Relaxed surfaces of W2C (Pbcn)

Miller indices refer to the conventional cell with roughly a = 4.7 Å, b = 6.0 Å, c = 5.2 Å. A slab's termination, or an adsorbate's site, needn't be the most stable one. Unless it was free, the lattice is the bulk crystal's, which may come from another functional.

A (102) slab (20 C and 40 W atoms), relaxed in PBEsol with the first 24 atoms held:
60
Lattice="6.0436 0 0 0 10.7544 0 0 0 25.171" pbc="T T F"
W 2.277 2.102 10.59
W 5.299 2.055 10.564
W 0.745 7.432 10.564
W 3.766 7.48 10.59
C 3.758 0.625 10.776
C 2.286 6.002 10.776
W 3.766 4.524 10.962
W 0.745 4.572 10.989
W 2.277 9.901 10.962
W 5.299 9.949 10.989
C 0.736 2.689 11.911
C 5.308 8.066 11.911
W 0.745 0.806 12.834
W 5.299 6.183 12.834
W 3.766 0.853 12.861
W 2.277 6.231 12.861
C 3.758 4.753 13.047
C 2.286 10.13 13.047
W 2.277 3.275 13.233
W 3.766 8.652 13.233
W 5.299 3.323 13.259
W 0.745 8.7 13.259
C 5.308 1.44 14.182
C 0.736 6.817 14.182
C 0.79 5.233 7.56
C 5.254 10.61 7.56
C 2.223 1.817 8.262
C 3.82 7.194 8.262
W 0.848 3.418 8.438
W 5.195 8.795 8.438
W 3.638 3.348 8.58
W 2.405 8.725 8.58
W 3.644 0.353 8.704
W 0.672 0.474 8.74
W 2.4 5.73 8.704
W 5.371 5.851 8.74
C 5.306 3.951 9.635
C 0.738 9.328 9.635
W 0.741 4.938 15.084
W 5.303 10.316 15.084
W 3.83 4.921 15.155
W 2.214 10.298 15.155
C 2.283 3.495 15.336
C 3.761 8.873 15.336
W 3.779 2.015 15.558
W 0.715 2.083 15.571
W 2.265 7.392 15.558
W 5.329 7.46 15.571
C 0.717 0.161 16.506
C 5.327 5.538 16.506
W 5.308 3.574 17.265
W 0.736 8.951 17.265
W 2.349 3.78 17.352
W 3.695 9.157 17.352
W 5.118 0.706 17.604
W 2.384 0.761 17.569
W 0.926 6.083 17.604
W 3.66 6.139 17.569
C 3.762 2.319 17.909
C 2.281 7.697 17.909
